Relaxed surfaces of SiPdIr (F-43m)

Miller indices refer to the conventional cell with roughly a = 5.6 Å. A slab's termination, or an adsorbate's site, needn't be the most stable one. Unless it was free, the lattice is the bulk crystal's, which may come from another functional.

A (111) slab (5 Ir, 5 Pd and 5 Si atoms), relaxed in r2SCAN with the first 5 atoms held:
15
Lattice="3.9788 0 0 -1.9894 3.4457 0 0 0 28.939" pbc="T T F"
Ir 1.989 1.149 12.033
Pd 0 2.297 13.657
Si 1.989 1.149 14.47
Ir 0 0 15.282
Pd 1.989 1.149 16.906
Pd 1.989 1.149 7.18
Si 0 0 7.987
Ir 0 2.297 8.769
Pd 0 0 10.416
Si 0 2.297 11.218
Si 0 0 17.716
Ir 0 2.297 18.522
Pd 0 0 20.12
Si 0 2.297 21.014
Ir 1.989 1.149 21.675

A (110) slab (8 Ir, 8 Pd and 8 Si atoms), relaxed in r2SCAN:
24
Lattice="3.9788 0 0 0 5.6269 0 0 0 28.2458" pbc="T T F"
Pd 1.989 1.439 7.116
Ir 1.989 4.237 7.245
Si 0 5.581 7.207
Ir 0 1.409 9.141
Si 1.989 2.797 9.141
Pd 0 4.209 9.196
Si 0 0.007 11.143
Pd 1.989 1.406 11.137
Ir 1.989 4.22 11.149
Ir 0 1.412 13.126
Si 1.989 2.819 13.131
Pd 0 4.227 13.131
Si 0 0.006 15.115
Pd 1.989 1.413 15.115
Ir 1.989 4.225 15.12
Ir 0 1.406 17.097
Si 1.989 2.82 17.103
Pd 0 4.219 17.109
Pd 1.989 1.395 19.049
Ir 1.989 4.223 19.105
Si 0 5.61 19.105
Ir 0 1.423 21.001
Si 1.989 2.768 21.038
Pd 0 4.252 21.13

A (210) slab (20 Ir, 20 Pd and 20 Si atoms), relaxed in r2SCAN:
60
Lattice="5.6269 0 0 0 12.5821 0 0 0 26.9021" pbc="T T F"
Pd 5.603 2.205 7.835
Si 2.854 6.258 7.903
Si 0.095 12.497 7.867
Ir 3.051 8.541 8.191
Pd 4.179 10.876 8.345
Pd 1.42 4.429 8.4
Ir 4.243 4.435 8.485
Ir 1.381 10.605 8.45
Si 5.467 8.808 8.874
Si 2.911 2.59 9.034
Pd 1.473 0.68 9.623
Ir 4.255 0.691 9.66
Ir 1.363 6.995 9.653
Pd 4.241 6.859 9.828
Si 0.04 5.004 10.314
Si 2.779 11.35 10.271
Ir 1.432 3.113 10.931
Pd 1.32 9.431 10.923
Ir 4.142 9.423 10.861
Pd 4.247 3.141 10.987
Si 0.009 1.237 11.573
Si 2.76 7.555 11.598
Ir 4.213 5.639 12.236
Pd 1.392 5.66 12.171
Ir 1.388 11.941 12.181
Pd 4.183 11.938 12.165
Si 2.799 3.761 12.828
Si 5.585 10.077 12.799
Ir 1.373 8.206 13.448
Pd 4.198 8.199 13.433
Pd 1.385 1.867 13.469
Ir 4.187 1.86 13.454
Si 5.612 6.305 14.074
Si 2.771 12.571 14.103
Ir 1.399 4.426 14.666
Pd 4.206 4.406 14.731
Pd 1.37 10.709 14.737
Ir 4.201 10.707 14.721
Si 5.574 2.511 15.304
Si 2.823 8.829 15.329
Pd 1.433 6.924 15.915
Ir 1.328 0.643 16.041
Pd 4.134 0.635 15.979
Ir 4.245 6.953 15.971
Si 2.854 5.062 16.588
Si 5.592 11.298 16.631
Pd 1.427 3.207 17.074
Ir 4.176 3.07 17.25
Ir 1.442 9.374 17.242
Pd 4.287 9.385 17.279
Si 0.098 7.476 17.868
Si 2.653 1.258 18.028
Ir 1.43 5.631 18.417
Pd 4.233 5.637 18.502
Ir 4.194 12.042 18.452
Pd 1.365 11.772 18.557
Ir 0.238 1.525 18.711
Si 0.04 3.808 18.999
Si 2.909 10.15 19.035
Pd 2.79 7.861 19.067

A (100) slab (12 Ir, 12 Pd and 12 Si atoms), relaxed in r2SCAN:
36
Lattice="5.6269 0 0 0 5.6269 0 0 0 31.2006" pbc="T T F"
Si 0 0 7.485
Pd 1.509 1.509 8.513
Pd 4.118 4.118 8.513
Ir 4.242 1.385 8.668
Ir 1.385 4.242 8.668
Si 2.813 0 9.965
Si 0 2.813 9.965
Ir 1.407 1.407 11.375
Pd 4.223 1.404 11.419
Pd 1.404 4.223 11.419
Ir 4.22 4.22 11.375
Si 0 0 12.797
Si 2.813 2.813 12.797
Pd 1.405 1.405 14.19
Ir 4.22 1.407 14.209
Ir 1.407 4.22 14.209
Pd 4.221 4.221 14.19
Si 2.813 0 15.6
Si 0 2.813 15.6
Ir 1.407 1.407 16.992
Pd 4.219 1.408 17.011
Pd 1.408 4.219 17.011
Ir 4.22 4.22 16.992
Si 0 0 18.403
Si 2.813 2.813 18.404
Pd 1.41 1.41 19.782
Ir 4.22 1.406 19.826
Ir 1.406 4.22 19.826
Pd 4.217 4.217 19.782
Si 2.813 0 21.235
Si 0 2.813 21.235
Ir 1.428 1.428 22.533
Ir 4.199 4.199 22.533
Pd 4.322 1.304 22.687
Pd 1.304 4.322 22.687
Si 2.813 2.813 23.715

A (331) slab (10 Ir, 10 Pd and 10 Si atoms), relaxed in r2SCAN with the first 12 atoms held:
30
Lattice="3.9788 0 0 1.9894 8.6716 0 0 0 26.5835" pbc="T T F"
Pd 1.989 2.282 11.033
Si 3.979 0.913 11.355
Ir 3.979 8.215 11.678
Pd 3.979 5.477 12.324
Si 1.989 4.108 12.646
Ir 3.979 2.738 12.969
Pd 0 0 13.614
Si 3.979 7.302 13.937
Ir 1.989 5.933 14.26
Pd 1.989 3.195 14.905
Si 3.979 1.826 15.228
Ir 1.989 0.456 15.551
Pd 1.989 1.331 7.216
Si 1.989 8.637 7.559
Ir 3.979 7.301 7.892
Pd 3.979 4.573 8.368
Si 1.989 3.175 8.765
Ir 3.979 1.851 9.102
Pd 1.989 7.752 9.792
Si 3.979 6.356 10.059
Ir 1.989 5.007 10.357
Pd 3.979 6.396 16.178
Si 1.989 5.022 16.532
Ir 3.979 3.665 16.843
Pd 3.979 0.874 17.441
Si 3.979 8.178 17.868
Ir 1.989 6.837 18.073
Pd 1.989 4.158 18.798
Si 3.979 2.674 19.039
Ir 1.989 1.4 19.308

A (221) slab (11 Ir, 11 Pd and 11 Si atoms), relaxed in r2SCAN with the first 13 atoms held:
33
Lattice="3.9788 0 0 0 11.9364 0 0 0 24.6359" pbc="T T F"
Si 1.989 9.947 10.442
Pd 1.989 2.653 10.911
Ir 0 8.621 10.911
Si 0 1.326 11.38
Ir 1.989 0 11.849
Pd 0 5.968 11.849
Si 1.989 4.642 12.318
Ir 0 3.316 12.787
Pd 1.989 9.284 12.787
Si 0 7.958 13.256
Pd 0 0.663 13.725
Ir 1.989 6.631 13.725
Si 1.989 11.273 14.194
Pd 1.989 1.332 7.223
Si 0 11.93 7.706
Pd 0 4.647 8.123
Ir 1.989 10.65 8.186
Si 1.989 3.33 8.584
Ir 0 2.015 9.048
Pd 1.989 7.981 8.975
Si 0 6.635 9.512
Ir 1.989 5.336 9.959
Pd 0 11.28 10.026
Pd 1.989 3.962 14.644
Ir 0 9.961 14.657
Si 0 2.641 15.198
Ir 1.989 1.312 15.542
Pd 0 7.268 15.545
Si 1.989 5.934 16.105
Ir 0 4.665 16.453
Pd 1.989 10.664 16.543
Si 0 9.213 16.948
Ir 1.989 7.969 17.346

A (311) slab (18 Ir, 18 Pd and 18 Si atoms), relaxed in r2SCAN with the first 26 atoms held:
54
Lattice="6.8915 0 0 2.2972 7.6188 0 0 0 29.5891" pbc="T T F"
Pd 4.594 0.693 11.401
Pd 5.743 4.502 11.401
Ir 6.891 2.078 12.25
Ir 8.04 5.887 12.25
Si 4.594 2.77 12.674
Si 5.743 6.58 12.674
Pd 2.297 3.463 13.098
Pd 3.446 7.273 13.098
Ir 3.446 1.039 13.946
Ir 4.594 4.848 13.946
Si 1.149 1.732 14.37
Si 2.297 5.541 14.37
Pd 5.743 2.424 14.795
Pd 6.891 6.234 14.795
Ir 0 0 15.643
Ir 1.149 3.809 15.643
Si 4.594 0.693 16.067
Si 5.743 4.502 16.067
Pd 2.297 1.385 16.491
Pd 3.446 5.195 16.491
Ir 4.594 2.77 17.339
Ir 5.743 6.58 17.339
Si 2.297 3.463 17.764
Si 3.446 7.273 17.764
Pd 5.743 0.346 18.188
Pd 6.891 4.156 18.188
Ir 3.419 5.23 7.357
Si 8.085 5.883 7.674
Si 6.655 2.149 7.779
Pd 4.427 2.784 7.947
Pd 5.729 6.585 7.942
Ir 5.721 0.332 8.833
Ir 6.873 4.189 8.817
Si 3.476 1.001 9.276
Si 4.59 4.861 9.31
Pd 1.195 1.722 9.612
Pd 2.281 5.545 9.781
Ir 4.591 6.947 10.549
Ir 3.438 3.096 10.551
Si 0.01 0.025 10.974
Si 1.143 3.782 10.967
Ir 1.08 1.72 19.036
Ir 2.317 5.564 19.02
Si 5.604 2.44 19.487
Si 6.955 6.247 19.559
Pd 4.671 6.96 19.795
Pd 3.24 3.121 20.077
Ir 5.565 4.542 20.601
Ir 4.563 0.736 20.748
Ir 2.407 7.471 21.122
Si 2.127 1.252 21.176
Si 3.455 5.337 21.17
Pd 6.969 2.485 21.522
Pd 8.039 5.038 21.476

A (210) slab (10 Ir, 10 Pd and 10 Si atoms), relaxed in r2SCAN with the first 12 atoms held:
30
Lattice="5.6269 0 0 -2.8134 6.291 0 0 0 26.273" pbc="T T F"
Si 0 1.258 10.935
Ir -1.407 5.662 11.564
Pd 1.407 5.662 11.564
Si 2.813 3.775 12.193
Pd 1.407 1.887 12.822
Ir 4.22 1.887 12.822
Si 2.813 0 13.451
Pd -1.407 4.404 14.08
Ir 1.407 4.404 14.08
Si 0 2.516 14.709
Ir 1.407 0.629 15.338
Pd 4.22 0.629 15.338
Si 2.742 6.056 7.384
Pd 1.296 4.28 7.771
Ir -1.427 4.367 7.884
Si 2.845 2.556 8.461
Pd 1.397 0.703 8.972
Ir 4.176 0.66 9.018
Si -0.012 5.064 9.68
Pd -1.397 3.138 10.345
Ir 1.397 3.144 10.319
Si 2.838 5.05 16.001
Pd 1.435 3.153 16.525
Ir -1.405 3.157 16.602
Si 2.82 1.21 17.228
Ir 1.379 5.638 17.816
Pd -1.482 5.681 18
Si 0.055 3.794 18.404
Ir 1.522 2.023 18.947
Pd 4.377 1.82 19.008
